Relaxed structures: I-42d AgInSe2(101) on I-42d CuInSe2(103)

3 cells of AgInSe2(101) on 2 of CuInSe2(103), with [13-1] along [3-1-1]; the film is strained by +3.9% and −4.7% in the plane and +0.9% along its normal. The learned potential PET-MAD placed the film on the substrate, for up to three pairs of terminations. DFT then relaxed up to 6 Å on each side of the interface, with the rest of the substrate held and the rest of the film rigid, and the same atoms of each slab alone.

The interface (30 Ag, 28 Cu, 58 In and 116 Se atoms), relaxed in r2SCAN+rVV10:
232
Lattice="2.893 10.4423 0 -11.5721 0 0 0 0 64" pbc="T T F"
Se -7.061 4.413 7.454
Se -1.275 4.413 7.454
Se -7.048 0.731 8.249
Se -1.262 0.731 8.249
Cu -8.579 5.796 8.318
Cu -2.793 5.796 8.318
Cu -8.25 2.751 8.664
Cu -2.464 2.751 8.664
In -5.336 9.316 9.393
In 0.45 9.316 9.393
Se -4.283 6.925 9.57
Se 1.503 6.925 9.57
In -5.892 4.821 9.691
In -0.106 4.821 9.691
Se -10.145 2.701 10.096
Se -4.359 2.701 10.096
Cu -6.027 0.83 10.402
Cu -0.241 0.83 10.402
Se -7.405 9.345 10.962
Se -1.619 9.345 10.962
Cu -8.576 7.281 11.453
Cu -2.79 7.281 11.453
Se -7.207 5.368 11.905
Se -1.421 5.368 11.905
In -8.709 3.25 12.19
In -2.923 3.25 12.19
Se -7.054 1.246 12.576
Se -1.268 1.246 12.576
In -5.786 9.687 13.012
In 0 9.687 13.012
Se -4.34 7.532 13.317
Se 1.446 7.532 13.317
Cu -5.786 5.668 13.816
Cu 0 5.668 13.816
Se -10.3 3.658 14.218
Se -4.514 3.658 14.218
Cu -5.786 1.649 14.62
Cu 0 1.649 14.62
Se -7.233 10.227 15.12
Se -1.447 10.227 15.12
In -8.679 8.072 15.425
In -2.893 8.072 15.425
Se -7.058 6.063 15.827
Se -1.272 6.063 15.827
In -8.679 4.053 16.229
In -2.893 4.053 16.229
Se -7.233 1.898 16.534
Se -1.446 1.898 16.534
Cu -8.679 0.034 17.033
Cu -2.893 0.034 17.033
Se -4.514 8.467 17.436
Se 1.272 8.467 17.436
Cu -5.786 6.458 17.838
Cu 0 6.458 17.838
Se -10.126 4.593 18.337
Se -4.34 4.593 18.337
In -5.786 2.439 18.642
In 0 2.439 18.642
Se -9.951 0.429 19.044
Se -4.165 0.429 19.044
In -8.679 8.862 19.446
In -2.893 8.862 19.446
Se -7.233 6.707 19.751
Se -1.447 6.707 19.751
Cu -8.679 4.843 20.251
Cu -2.893 4.843 20.251
Se -7.407 2.834 20.653
Se -1.621 2.834 20.653
Cu -8.679 0.824 21.055
Cu -2.893 0.824 21.055
Se -4.34 9.402 21.555
Se 1.446 9.402 21.555
In -5.786 7.248 21.86
In 0 7.248 21.86
Se -9.951 5.238 22.262
Se -4.165 5.238 22.262
In -5.786 3.229 22.664
In 0 3.229 22.664
Se -10.126 1.074 22.969
Se -4.34 1.074 22.969
Cu -8.679 9.652 23.468
Cu -2.893 9.652 23.468
Se -7.407 7.643 23.87
Se -1.621 7.643 23.87
Cu -8.647 5.623 24.253
Cu -2.921 5.639 24.321
Se -1.445 3.749 24.776
Se -7.174 3.804 24.81
In -2.868 1.584 25.037
In -8.63 1.64 25.057
Se -4.212 9.995 25.417
Se 1.662 10.067 25.551
In -5.858 8.029 25.898
In -0.026 8.048 25.906
Se 1.365 5.829 26.073
Se -4.31 5.954 26.297
Cu 0.026 3.929 26.699
Cu -5.74 4.079 26.77
Se -4.638 1.907 26.931
Se -10.006 2.106 27.219
Cu -2.872 10.24 27.382
Cu -11.439 0.16 27.521
Se -7.364 8.512 27.91
Se -1.326 8.56 28.096
In -8.909 6.408 28.221
Se -1.614 4.29 28.474
In -2.917 6.54 28.468
In -2.988 2.07 28.899
Se -7.015 4.679 28.855
In -8.11 2.233 29.16
Se -4.287 10.243 29.328
Se -0.776 0.998 29.588
Se 0.847 6.035 30.125
In -0.008 3.427 30.525
Se -4.928 2.469 30.62
Se -7.934 8.813 30.983
In -6.683 6.493 31.116
Se -4.018 6.463 31.15
In -2.468 10.339 31.271
Se 0.026 9.689 31.503
Se -9.232 2.465 31.558
In -3.717 4.037 32.288
In 1.386 7.495 32.274
In -6.426 10.393 32.386
Se -1.325 3.312 32.825
Se -8.12 6.029 33.236
Se -4.011 9.98 33.302
Ag -1.774 0.737 33.35
Ag -7.991 3.428 33.711
Ag -3.063 7.511 33.759
Se -5.401 3.409 34.202
Se -0.556 6.916 34.161
Se -7.97 10.383 34.463
Ag -7.41 7.854 34.995
Ag -5.424 0.907 35.093
Ag -0.616 4.499 35.149
Se -3 0.204 35.696
Se -9.75 3.684 35.696
Se -4.928 7.165 35.696
In -9.635 1.184 36.377
In -4.813 4.665 36.377
In 0.009 8.145 36.377
Se -7.175 0.559 37.039
Se -2.353 4.04 37.039
Se -9.104 7.521 37.039
In -2.164 1.552 37.753
In -8.914 5.033 37.753
In -4.093 8.514 37.753
Se -11.285 0.867 38.368
Se -6.463 4.347 38.368
Se -1.641 7.828 38.368
Ag -6.24 1.839 39.172
Ag -1.418 5.319 39.172
Ag -8.169 8.8 39.172
Se -3.774 1.138 39.763
Se 1.047 4.619 39.763
Se -5.703 8.1 39.763
Ag -10.37 2.09 40.531
Ag -5.548 5.571 40.531
Ag -0.727 9.052 40.531
Se -7.901 1.46 41.179
Se -3.08 4.941 41.179
Se 1.742 8.422 41.179
In -2.964 2.44 41.86
In -9.714 5.921 41.86
In -4.893 9.402 41.86
Se -0.504 1.816 42.522
Se -7.255 5.297 42.522
Se -2.433 8.777 42.522
In -7.066 2.808 43.236
In -2.244 6.289 43.236
In 2.578 9.77 43.236
Se -4.614 2.123 43.851
Se 0.207 5.604 43.851
Se -6.543 9.085 43.851
Ag 0.43 3.095 44.655
Ag -6.32 6.576 44.655
Ag -1.498 10.057 44.655
Se -8.676 2.395 45.245
Se -3.854 5.875 45.245
Se 0.967 9.356 45.245
Ag -3.7 3.347 46.014
Ag 1.122 6.828 46.014
Ag -5.628 10.308 46.014
Se -1.231 2.717 46.662
Se -7.981 6.197 46.662
Se -3.159 9.678 46.662
In -1.115 0.216 47.343
In -7.866 3.697 47.343
In -3.044 7.177 47.343
Se -5.406 3.072 48.005
Se -0.584 6.553 48.005
Se -7.335 10.034 48.005
In -5.217 0.584 48.719
In -0.395 4.065 48.719
In -7.145 7.545 48.719
Se -9.516 3.379 49.334
Se -4.694 6.86 49.334
Se 0.127 10.341 49.334
Ag -9.293 0.871 50.138
Ag -4.471 4.351 50.138
Ag 0.35 7.832 50.138
Se -6.827 0.17 50.728
Se -2.006 3.651 50.728
Se -8.756 7.132 50.728
Ag -1.851 1.122 51.497
Ag -8.601 4.603 51.497
Ag -3.779 8.084 51.497
Se -10.963 0.536 52.148
Se -6.141 4.017 52.148
Se -1.319 7.498 52.148
In -6.085 1.521 52.813
In -1.263 5.002 52.813
In -8.014 8.483 52.813
Se -3.612 0.853 53.428
Se -10.362 4.334 53.428
Se -5.541 7.815 53.428
In -10.239 1.866 54.283
In -5.417 5.347 54.283
In -0.595 8.827 54.283
Se -7.772 0.949 54.743
Se -2.95 4.43 54.743
Se 1.872 7.911 54.743
Ag -2.008 1.894 55.168
Ag -8.758 5.375 55.168
Ag -3.936 8.855 55.168
Ag -7.16 3.062 55.86
Ag -2.338 6.543 55.86
Ag 2.483 10.024 55.86
Se 0.139 1.883 56.556
Se -6.611 5.363 56.556
Se -1.79 8.844 56.556

The strained slab of I-42d AgInSe2(101) alone (30 Ag, 30 In and 60 Se atoms), relaxed in r2SCAN+rVV10:
120
Lattice="2.893 10.4423 0 -11.5721 0 0 0 0 40.32" pbc="T T F"
Se -4.959 2.319 7.053
Se -0.137 5.799 7.053
Se -6.888 9.28 7.053
Se -8.921 2.759 8.055
Se -4.099 6.24 8.055
Se 0.722 9.72 8.055
In -4.53 0.212 8.336
In 0.291 3.693 8.336
In -6.459 7.173 8.336
In -8.847 0.326 8.908
In -4.025 3.807 8.908
In 0.797 7.288 8.908
Se -1.668 2.873 9.743
Se -8.419 6.353 9.742
Se -3.597 9.834 9.742
Ag -1.335 0.241 10.354
Ag -8.086 3.722 10.354
Ag -3.264 7.202 10.355
Se -5.572 3.365 10.994
Se -0.75 6.847 10.994
Se -7.501 10.327 10.994
Ag -5.49 0.817 11.718
Ag -0.668 4.298 11.718
Ag -7.418 7.779 11.718
Se -3.009 0.215 12.409
Se -9.76 3.696 12.409
Se -4.938 7.177 12.409
In -9.644 1.195 13.09
In -4.822 4.676 13.09
In -0.001 8.157 13.09
Se -7.184 0.571 13.752
Se -2.363 4.052 13.752
Se -9.113 7.532 13.752
In -2.174 1.563 14.466
In -8.924 5.044 14.466
In -4.102 8.525 14.466
Se -11.294 0.878 15.08
Se -6.473 4.359 15.08
Se -1.651 7.84 15.08
Ag -6.25 1.85 15.884
Ag -1.428 5.331 15.884
Ag -8.178 8.812 15.884
Se -3.784 1.15 16.475
Se 1.038 4.63 16.475
Se -5.713 8.111 16.475
Ag -10.38 2.102 17.243
Ag -5.558 5.583 17.243
Ag -0.736 9.063 17.243
Se -7.911 1.472 17.892
Se -3.089 4.952 17.892
Se 1.732 8.433 17.892
In -2.974 2.452 18.573
In -9.724 5.932 18.573
In -4.902 9.413 18.573
Se -0.514 1.827 19.235
Se -7.264 5.308 19.235
Se -2.443 8.789 19.235
In -7.075 2.82 19.948
In -2.253 6.301 19.948
In 2.568 9.781 19.948
Se -4.624 2.134 20.563
Se 0.198 5.615 20.563
Se -6.553 9.096 20.563
Ag 0.421 3.106 21.367
Ag -6.33 6.587 21.367
Ag -1.508 10.068 21.367
Se -8.686 2.406 21.958
Se -3.864 5.887 21.958
Se 0.958 9.368 21.958
Ag -3.709 3.358 22.726
Ag 1.113 6.839 22.726
Ag -5.638 10.32 22.726
Se -1.24 2.728 23.374
Se -7.991 6.209 23.374
Se -3.169 9.689 23.374
In -1.125 0.227 24.055
In -7.875 3.708 24.055
In -3.054 7.189 24.055
Se -5.416 3.084 24.718
Se -0.594 6.564 24.718
Se -7.344 10.045 24.718
In -5.226 0.595 25.431
In -0.405 4.076 25.431
In -7.155 7.557 25.431
Se -9.526 3.391 26.046
Se -4.704 6.872 26.046
Se 0.118 10.352 26.046
Ag -9.303 0.882 26.85
Ag -4.481 4.363 26.85
Ag 0.341 7.844 26.85
Se -6.837 0.182 27.441
Se -2.015 3.662 27.441
Se -8.765 7.143 27.441
Ag -1.86 1.134 28.209
Ag -8.611 4.615 28.209
Ag -3.789 8.095 28.209
Se -10.972 0.547 28.861
Se -6.15 4.028 28.861
Se -1.329 7.509 28.861
In -6.094 1.533 29.526
In -1.273 5.013 29.526
In -8.023 8.494 29.526
Se -3.622 0.865 30.14
Se 1.2 4.346 30.14
Se -5.55 7.826 30.14
In -10.248 1.877 30.996
In -5.426 5.358 30.996
In -0.605 8.839 30.996
Se -7.781 0.961 31.455
Se -2.96 4.442 31.455
Se 1.862 7.922 31.455
Ag -2.017 1.905 31.88
Ag -8.768 5.386 31.88
Ag -3.946 8.867 31.88
Ag -7.17 3.074 32.573
Ag -2.348 6.554 32.573
Ag 2.474 10.035 32.573
Se 0.129 1.894 33.268
Se -6.621 5.375 33.268
Se -1.799 8.855 33.268

The interface (30 Ag, 28 Cu, 58 In and 116 Se atoms), relaxed in r2SCAN+rVV10:
232
Lattice="2.893 10.4423 0 -11.5721 0 0 0 0 64" pbc="T T F"
Se -7.061 4.413 7.366
Se -1.275 4.413 7.366
Se -7.048 0.731 8.162
Se -1.262 0.731 8.162
Cu -8.579 5.796 8.231
Cu -2.793 5.796 8.231
Cu -8.25 2.751 8.577
Cu -2.464 2.751 8.577
In -5.336 9.316 9.306
In 0.45 9.316 9.306
Se -4.283 6.925 9.482
Se 1.503 6.925 9.482
In -5.892 4.821 9.604
In -0.106 4.821 9.604
Se -10.145 2.701 10.009
Se -4.359 2.701 10.009
Cu -6.027 0.83 10.315
Cu -0.241 0.83 10.315
Se -7.405 9.345 10.874
Se -1.619 9.345 10.874
Cu -8.576 7.281 11.366
Cu -2.79 7.281 11.366
Se -7.207 5.368 11.818
Se -1.421 5.368 11.818
In -8.709 3.25 12.102
In -2.923 3.25 12.102
Se -7.054 1.246 12.489
Se -1.268 1.246 12.489
In -5.786 9.687 12.924
In 0 9.687 12.924
Se -4.34 7.532 13.229
Se 1.446 7.532 13.229
Cu -5.786 5.668 13.729
Cu 0 5.668 13.729
Se -10.3 3.658 14.131
Se -4.514 3.658 14.131
Cu -5.786 1.649 14.533
Cu 0 1.649 14.533
Se -7.233 10.227 15.032
Se -1.447 10.227 15.032
In -8.679 8.072 15.337
In -2.893 8.072 15.337
Se -7.058 6.063 15.739
Se -1.272 6.063 15.739
In -8.679 4.053 16.142
In -2.893 4.053 16.142
Se -7.233 1.898 16.447
Se -1.446 1.898 16.447
Cu -8.679 0.034 16.946
Cu -2.893 0.034 16.946
Se -4.514 8.467 17.348
Se 1.272 8.467 17.348
Cu -5.786 6.458 17.75
Cu 0 6.458 17.75
Se -10.126 4.593 18.25
Se -4.34 4.593 18.25
In -5.786 2.439 18.555
In 0 2.439 18.555
Se -9.951 0.429 18.957
Se -4.165 0.429 18.957
In -8.679 8.862 19.359
In -2.893 8.862 19.359
Se -7.233 6.707 19.664
Se -1.447 6.707 19.664
Cu -8.679 4.843 20.163
Cu -2.893 4.843 20.163
Se -7.407 2.834 20.565
Se -1.621 2.834 20.565
Cu -8.679 0.824 20.968
Cu -2.893 0.824 20.968
Se -4.34 9.402 21.467
Se 1.446 9.402 21.467
In -5.786 7.248 21.772
In 0 7.248 21.772
Se -9.951 5.238 22.174
Se -4.165 5.238 22.174
In -5.786 3.229 22.576
In 0 3.229 22.576
Se -10.126 1.074 22.881
Se -4.34 1.074 22.881
Cu -8.679 9.652 23.381
Cu -2.893 9.652 23.381
Se -7.407 7.643 23.783
Se -1.621 7.643 23.783
Cu -8.697 5.651 24.21
Cu -2.984 5.697 24.242
Se -1.532 3.779 24.596
Se -7.246 3.782 24.692
In -8.684 1.602 24.992
In -2.886 1.592 24.969
Se 1.597 10.007 25.378
Se -4.126 10.073 25.386
In -5.759 8.109 25.792
In -0.095 8.072 25.865
Se 1.266 5.793 26
Se -4.321 5.971 26.238
Cu -0.085 3.86 26.472
Cu -5.806 4.087 26.629
Se -4.547 2.012 26.865
Se -10.346 1.957 26.997
Cu 2.767 10.403 27.438
In -8.308 6.069 27.532
Cu -2.789 10.419 27.464
Se -7.405 8.448 27.859
Se -1.346 8.602 28.062
Se -1.378 4.377 28.408
In -2.841 6.513 28.401
Se -6.906 4.348 28.753
In -8.523 2.302 28.87
In -3.167 2.482 29.102
Se -4.625 10.403 29.084
Se -1.096 0.747 29.441
Ag -6.02 8.019 30.063
Ag -5.267 1.026 30.195
Ag -0.242 3.799 30.612
Se -4.178 6.29 30.693
Se 0.376 9.864 30.908
Se -9.574 2.726 31.212
Ag -4.525 3.538 31.174
Ag -8.79 0.065 31.575
Ag 1.202 7.616 31.905
Se -7.983 6.715 31.989
Se -3.351 10.108 32.336
Se -1.953 3.212 32.505
In -8.211 4.229 32.801
In -3.277 7.565 32.815
In -1.499 0.693 32.955
Se -10.57 0.021 33.516
Se -5.77 3.57 33.488
Se -0.797 6.986 33.48
In -7.432 7.974 34.231
In -5.492 1.103 34.316
In -0.648 4.514 34.295
Se -4.956 7.327 34.834
Se -9.776 3.884 34.881
Se -3.097 0.351 34.983
Ag -9.597 1.348 35.677
Ag -4.776 4.829 35.677
Ag 0.046 8.31 35.677
Se -7.132 0.648 36.268
Se -2.31 4.129 36.268
Se -9.06 7.609 36.268
Ag -2.155 1.6 37.036
Ag -8.906 5.081 37.036
Ag -4.084 8.562 37.036
Se -11.258 0.97 37.684
Se -6.437 4.451 37.684
Se -1.615 7.931 37.684
In -6.321 1.95 38.365
In -1.5 5.431 38.365
In -8.25 8.911 38.365
Se -3.862 1.326 39.028
Se 0.96 4.806 39.028
Se -5.79 8.287 39.028
In -10.423 2.318 39.741
In -5.601 5.799 39.741
In -0.779 9.28 39.741
Se -7.972 1.633 40.356
Se -3.15 5.114 40.356
Se 1.672 8.594 40.356
Ag -2.927 2.605 41.16
Ag -9.677 6.085 41.16
Ag -4.856 9.566 41.16
Se -0.461 1.904 41.751
Se -7.211 5.385 41.751
Se -2.39 8.866 41.751
Ag -7.057 2.857 42.519
Ag -2.235 6.337 42.519
Ag 2.587 9.818 42.519
Se -4.588 2.226 43.167
Se 0.234 5.707 43.167
Se -6.517 9.188 43.167
In 0.349 3.206 43.848
In -6.401 6.687 43.848
In -1.579 10.168 43.848
Se -8.763 2.582 44.51
Se -3.941 6.063 44.51
Se 0.88 9.543 44.51
In -8.574 0.094 45.224
In -3.752 3.574 45.224
In 1.069 7.055 45.224
Se -1.301 2.889 45.839
Se -8.052 6.37 45.839
Se -3.23 9.851 45.839
Ag -1.078 0.38 46.643
Ag -7.828 3.861 46.643
Ag -3.007 7.342 46.643
Se -5.363 3.161 47.233
Se -0.541 6.641 47.233
Se -7.291 10.122 47.233
Ag -5.208 0.632 48.002
Ag -0.386 4.113 48.002
Ag -7.137 7.594 48.002
Se -2.739 0.002 48.65
Se -9.49 3.483 48.65
Se -4.668 6.963 48.65
In -9.374 0.982 49.331
In -4.552 4.463 49.331
In 0.269 7.943 49.331
Se -6.914 0.358 49.993
Se -2.093 3.838 49.993
Se -8.843 7.319 49.993
In -1.903 1.35 50.707
In -8.654 4.831 50.707
In -3.832 8.312 50.707
Se -11.024 0.665 51.322
Se -6.203 4.145 51.322
Se -1.381 7.626 51.322
Ag -5.896 1.63 52.124
Ag -1.075 5.11 52.124
Ag -7.825 8.591 52.124
Se -3.464 0.917 52.741
Se -10.214 4.398 52.741
Se -5.392 7.878 52.741
Ag -10.431 1.857 53.618
Ag -5.609 5.338 53.618
Ag -0.788 8.819 53.618
Se -7.822 1.268 53.919
Se -3 4.748 53.919
Se 1.822 8.229 53.919
In -2.706 2.291 54.846
In -9.456 5.772 54.846
In -4.635 9.253 54.846
In -6.411 2.88 55.315
In -1.589 6.361 55.315
In -8.34 9.842 55.315
Se -0.322 1.822 55.784
Se -7.072 5.303 55.784
Se -2.251 8.784 55.784
Se -4.496 1.943 56.644
Se 0.325 5.424 56.644
Se -6.425 8.905 56.644

The strained slab of I-42d AgInSe2(101) alone (30 Ag, 30 In and 60 Se atoms), relaxed in r2SCAN+rVV10:
120
Lattice="2.893 10.4423 0 -11.5721 0 0 0 0 40.32" pbc="T T F"
Se -8.595 2.996 7.081
Se -3.773 6.477 7.081
Se 1.049 9.958 7.08
Ag 0.602 3.094 7.774
Ag -6.149 6.574 7.774
Ag -1.327 10.055 7.774
Ag -9 0.942 8.524
Ag -4.178 4.423 8.524
Ag 0.644 7.904 8.524
Se -1.67 3.191 8.809
Se -8.42 6.672 8.809
Se -3.599 10.153 8.809
In -1.493 0.618 9.363
In -8.243 4.099 9.363
In -3.422 7.58 9.363
Se -10.627 0.015 10.234
Se -5.805 3.496 10.234
Se -0.984 6.976 10.234
In -5.519 0.987 10.86
In -0.697 4.468 10.86
In -7.447 7.949 10.86
Se -3.063 0.37 11.461
Se -9.813 3.851 11.461
Se -4.991 7.332 11.461
Ag -9.606 1.339 12.283
Ag -4.784 4.82 12.283
Ag 0.038 8.301 12.283
Se -7.14 0.639 12.874
Se -2.318 4.119 12.874
Se -9.069 7.6 12.874
Ag -2.164 1.591 13.642
Ag -8.914 5.072 13.642
Ag -4.092 8.552 13.642
Se -11.267 0.961 14.29
Se -6.445 4.441 14.29
Se -1.624 7.922 14.29
In -6.33 1.941 14.971
In -1.508 5.421 14.971
In -8.258 8.902 14.971
Se -3.87 1.316 15.634
Se 0.952 4.797 15.634
Se -5.799 8.278 15.634
In -10.431 2.309 16.347
In -5.609 5.79 16.347
In -0.788 9.27 16.347
Se -7.98 1.623 16.962
Se -3.158 5.104 16.962
Se 1.663 8.585 16.962
Ag -2.935 2.595 17.766
Ag -9.686 6.076 17.766
Ag -4.864 9.557 17.766
Se -0.47 1.895 18.357
Se -7.22 5.376 18.357
Se -2.398 8.857 18.357
Ag -7.065 2.847 19.125
Ag -2.244 6.328 19.125
Ag 2.578 9.809 19.125
Se -4.596 2.217 19.773
Se 0.225 5.698 19.773
Se -6.525 9.178 19.773
In 0.341 3.197 20.454
In -6.41 6.678 20.454
In -1.588 10.159 20.454
Se -8.772 2.573 21.116
Se -3.95 6.053 21.116
Se 0.872 9.534 21.116
In -8.582 0.084 21.83
In -3.761 3.565 21.83
In 1.061 7.046 21.83
Se -1.31 2.88 22.445
Se -8.06 6.361 22.445
Se -3.238 9.841 22.445
Ag -1.087 0.371 23.249
Ag -7.837 3.852 23.249
Ag -3.015 7.333 23.249
Se -5.371 3.151 23.84
Se -0.55 6.632 23.84
Se -7.3 10.113 23.84
Ag -5.216 0.623 24.608
Ag -0.395 4.104 24.608
Ag -7.145 7.584 24.608
Se -9.498 3.473 25.256
Se -4.676 6.954 25.256
Se 0.145 10.435 25.256
In -9.383 0.973 25.937
In -4.561 4.453 25.937
In 0.261 7.934 25.937
Se -6.923 0.348 26.599
Se -2.101 3.829 26.599
Se -8.851 7.31 26.599
In -1.912 1.341 27.313
In -8.662 4.822 27.313
In -3.841 8.302 27.313
Se -11.033 0.655 27.928
Se -6.211 4.136 27.928
Se -1.39 7.617 27.928
Ag -5.905 1.62 28.73
Ag -1.083 5.101 28.73
Ag -7.834 8.582 28.73
Se -3.472 0.908 29.347
Se -10.223 4.388 29.347
Se -5.401 7.869 29.347
Ag -10.44 1.848 30.225
Ag -5.618 5.329 30.225
Ag -0.796 8.809 30.225
Se -7.83 1.258 30.525
Se -3.009 4.739 30.525
Se 1.813 8.22 30.525
In -2.714 2.282 31.452
In -9.465 5.763 31.452
In -4.643 9.243 31.452
In -6.42 2.871 31.921
In -1.598 6.352 31.921
In -8.348 9.832 31.921
Se -0.331 1.813 32.39
Se -7.081 5.294 32.39
Se -2.259 8.775 32.39
Se -4.505 1.934 33.251
Se 0.317 5.415 33.251
Se -6.434 8.896 33.251

The interface (30 Ag, 28 Cu, 58 In and 116 Se atoms), relaxed in r2SCAN+rVV10:
232
Lattice="2.893 10.4423 0 -11.5721 0 0 0 0 64" pbc="T T F"
Se -4.136 6.345 7.375
Se 1.65 6.345 7.375
Se -9.964 2.144 8.199
Se -4.178 2.144 8.199
In -5.3 4.49 8.434
In 0.486 4.49 8.434
Se -7.276 8.426 9.102
Se -1.49 8.426 9.102
In -11.188 0.287 9.428
In -5.402 0.287 9.428
Cu -8.875 6.506 9.474
Cu -3.089 6.506 9.474
Se -7.391 4.542 9.992
Se -1.605 4.542 9.992
Cu -8.807 2.543 10.274
Cu -3.021 2.543 10.274
Se -7.388 0.664 10.983
Se -1.602 0.664 10.983
In -5.801 8.8 11.192
In -0.015 8.8 11.192
Se -4.149 6.852 11.638
Se 1.637 6.852 11.638
In -5.823 4.88 12.044
In -0.037 4.88 12.044
Se -10.126 2.746 12.318
Se -4.34 2.746 12.318
Cu -5.789 0.86 12.795
Cu -0.003 0.86 12.795
Se -7.407 9.291 13.238
Se -1.621 9.291 13.238
Cu -8.679 7.282 13.64
Cu -2.893 7.282 13.64
Se -7.233 5.418 14.139
Se -1.446 5.418 14.139
In -8.679 3.263 14.444
In -2.893 3.263 14.444
Se -7.058 1.254 14.847
Se -1.272 1.254 14.847
In -5.786 9.687 15.249
In 0 9.687 15.249
Se -4.34 7.532 15.554
Se 1.446 7.532 15.554
Cu -5.786 5.668 16.053
Cu 0 5.668 16.053
Se -10.3 3.658 16.455
Se -4.514 3.658 16.455
Cu -5.786 1.649 16.857
Cu 0 1.649 16.857
Se -7.233 10.227 17.357
Se -1.447 10.227 17.357
In -8.679 8.072 17.662
In -2.893 8.072 17.662
Se -7.058 6.063 18.064
Se -1.272 6.063 18.064
In -8.679 4.053 18.466
In -2.893 4.053 18.466
Se -7.233 1.898 18.771
Se -1.446 1.898 18.771
Cu -8.679 0.034 19.27
Cu -2.893 0.034 19.27
Se -4.514 8.467 19.673
Se 1.272 8.467 19.673
Cu -5.786 6.458 20.075
Cu 0 6.458 20.075
Se -10.126 4.593 20.574
Se -4.34 4.593 20.574
In -5.786 2.439 20.879
In 0 2.439 20.879
Se -9.951 0.429 21.281
Se -4.165 0.429 21.281
In -8.679 8.862 21.683
In -2.893 8.862 21.683
Se -7.233 6.707 21.988
Se -1.447 6.707 21.988
Cu -8.679 4.843 22.488
Cu -2.893 4.843 22.488
Se -7.407 2.834 22.89
Se -1.621 2.834 22.89
Cu -8.679 0.824 23.292
Cu -2.893 0.824 23.292
Se -4.34 9.402 23.791
Se 1.446 9.402 23.791
In -5.786 7.248 24.096
In 0 7.248 24.096
Se -4.171 5.234 24.473
Se -9.886 5.293 24.537
In 0.063 3.262 24.845
In -5.765 3.221 24.867
Se -10.179 1.026 25.129
Se -4.338 1.081 25.206
Cu -8.668 9.594 25.686
Cu -2.882 9.644 25.759
Se -1.661 7.583 26.162
Se -7.354 7.677 26.173
Cu -2.973 5.619 26.54
Cu -8.659 5.659 26.603
Se -7.274 3.708 26.913
Se -1.367 3.834 26.933
In -8.744 1.577 27.225
In -2.768 1.636 27.238
Se 1.25 9.736 27.453
In -5.349 7.978 27.829
Se -3.99 10.223 27.885
Cu 0.53 3.916 28.375
Se -4.459 5.695 28.414
In -0.219 7.643 28.407
Se -9.833 5.938 28.699
Cu -5.856 3.821 28.825
Cu -0.322 0.198 29.086
Se -10.28 1.821 29.208
Se -3.871 2.38 29.444
Cu -6.033 1.357 29.494
Se -1.636 6.649 30.57
Ag -2.579 0.485 30.683
Se -7.238 3.216 30.731
Ag -9.727 4.048 30.763
Ag -4.204 6.695 30.903
Ag -2.463 4.063 31.076
Se 2.403 9.532 31.133
Ag -9.181 6.817 31.166
Ag -7.07 0.864 31.884
Se -6.45 6.859 32.106
Se -1.778 10.306 32.233
Se -0.085 3.313 32.339
In -11.341 0.764 32.913
In -6.346 4.349 32.875
In -1.4 7.806 32.886
Se -3.86 3.775 33.427
Se 1.062 7.125 33.512
Se -8.856 0.23 33.612
In -3.775 1.293 34.229
In 1.075 4.651 34.247
In -5.656 8.169 34.226
Se -8.029 4.019 34.85
Se -3.178 7.494 34.807
Se -1.396 0.536 34.95
Ag -7.817 1.513 35.662
Ag -2.995 4.994 35.662
Ag 1.826 8.475 35.662
Se -5.352 0.813 36.253
Se -0.53 4.294 36.253
Se -7.28 7.774 36.253
Ag -0.375 1.765 37.021
Ag -7.125 5.246 37.021
Ag -2.304 8.727 37.021
Se -9.478 1.135 37.67
Se -4.657 4.615 37.67
Se 0.165 8.096 37.67
In -4.541 2.115 38.351
In 0.28 5.596 38.351
In -6.47 9.076 38.351
Se -2.081 1.49 39.013
Se -8.832 4.971 39.013
Se -4.01 8.452 39.013
In -8.643 2.483 39.727
In -3.821 5.964 39.727
In 1.001 9.444 39.727
Se -6.192 1.798 40.341
Se -1.37 5.278 40.341
Se -8.12 8.759 40.341
Ag -1.147 2.77 41.145
Ag -7.897 6.25 41.145
Ag -3.075 9.731 41.145
Se -10.253 2.069 41.736
Se -5.431 5.55 41.736
Se -0.61 9.031 41.736
Ag -5.277 3.021 42.504
Ag -0.455 6.502 42.504
Ag -7.205 9.983 42.504
Se -2.808 2.391 43.152
Se -9.558 5.872 43.152
Se -4.737 9.353 43.152
In -9.443 3.371 43.834
In -4.621 6.852 43.834
In 0.201 10.333 43.834
Se -6.983 2.747 44.496
Se -2.161 6.228 44.496
Se 2.66 9.708 44.496
In -6.794 0.259 45.209
In -1.972 3.739 45.209
In -8.723 7.22 45.209
Se 0.479 3.054 45.824
Se -6.271 6.535 45.824
Se -1.45 10.015 45.824
Ag -10.87 0.545 46.628
Ag -6.048 4.026 46.628
Ag -1.227 7.507 46.628
Se -3.583 3.326 47.219
Se 1.239 6.806 47.219
Se -5.511 10.287 47.219
Ag -3.428 0.797 47.987
Ag -10.178 4.278 47.987
Ag -5.357 7.759 47.987
Se -0.959 0.167 48.635
Se -7.71 3.647 48.635
Se -2.888 7.128 48.635
In -7.594 1.147 49.316
In -2.772 4.628 49.316
In 2.049 8.108 49.316
Se -5.134 0.522 49.978
Se -0.313 4.003 49.978
Se -7.063 7.484 49.978
In -0.123 1.515 50.692
In -6.874 4.996 50.692
In -2.052 8.476 50.692
Se -9.244 0.83 51.307
Se -4.423 4.31 51.307
Se 0.399 7.791 51.307
Ag -4.116 1.794 52.11
Ag 0.705 5.275 52.11
Ag -6.045 8.756 52.11
Se -1.684 1.082 52.727
Se -8.434 4.562 52.727
Se -3.612 8.043 52.727
Ag -8.651 2.022 53.604
Ag -3.829 5.503 53.604
Ag 0.992 8.984 53.604
Se -6.042 1.433 53.904
Se -1.22 4.913 53.904
Se -7.97 8.394 53.904
In -0.926 2.456 54.831
In -7.676 5.937 54.831
In -2.854 9.418 54.831
In -4.631 3.045 55.3
In 0.191 6.526 55.3
In -6.56 10.007 55.3
Se -10.114 1.987 55.77
Se -5.292 5.468 55.77
Se -0.47 8.949 55.77
Se -2.716 2.108 56.63
Se -9.466 5.589 56.63
Se -4.645 9.07 56.63
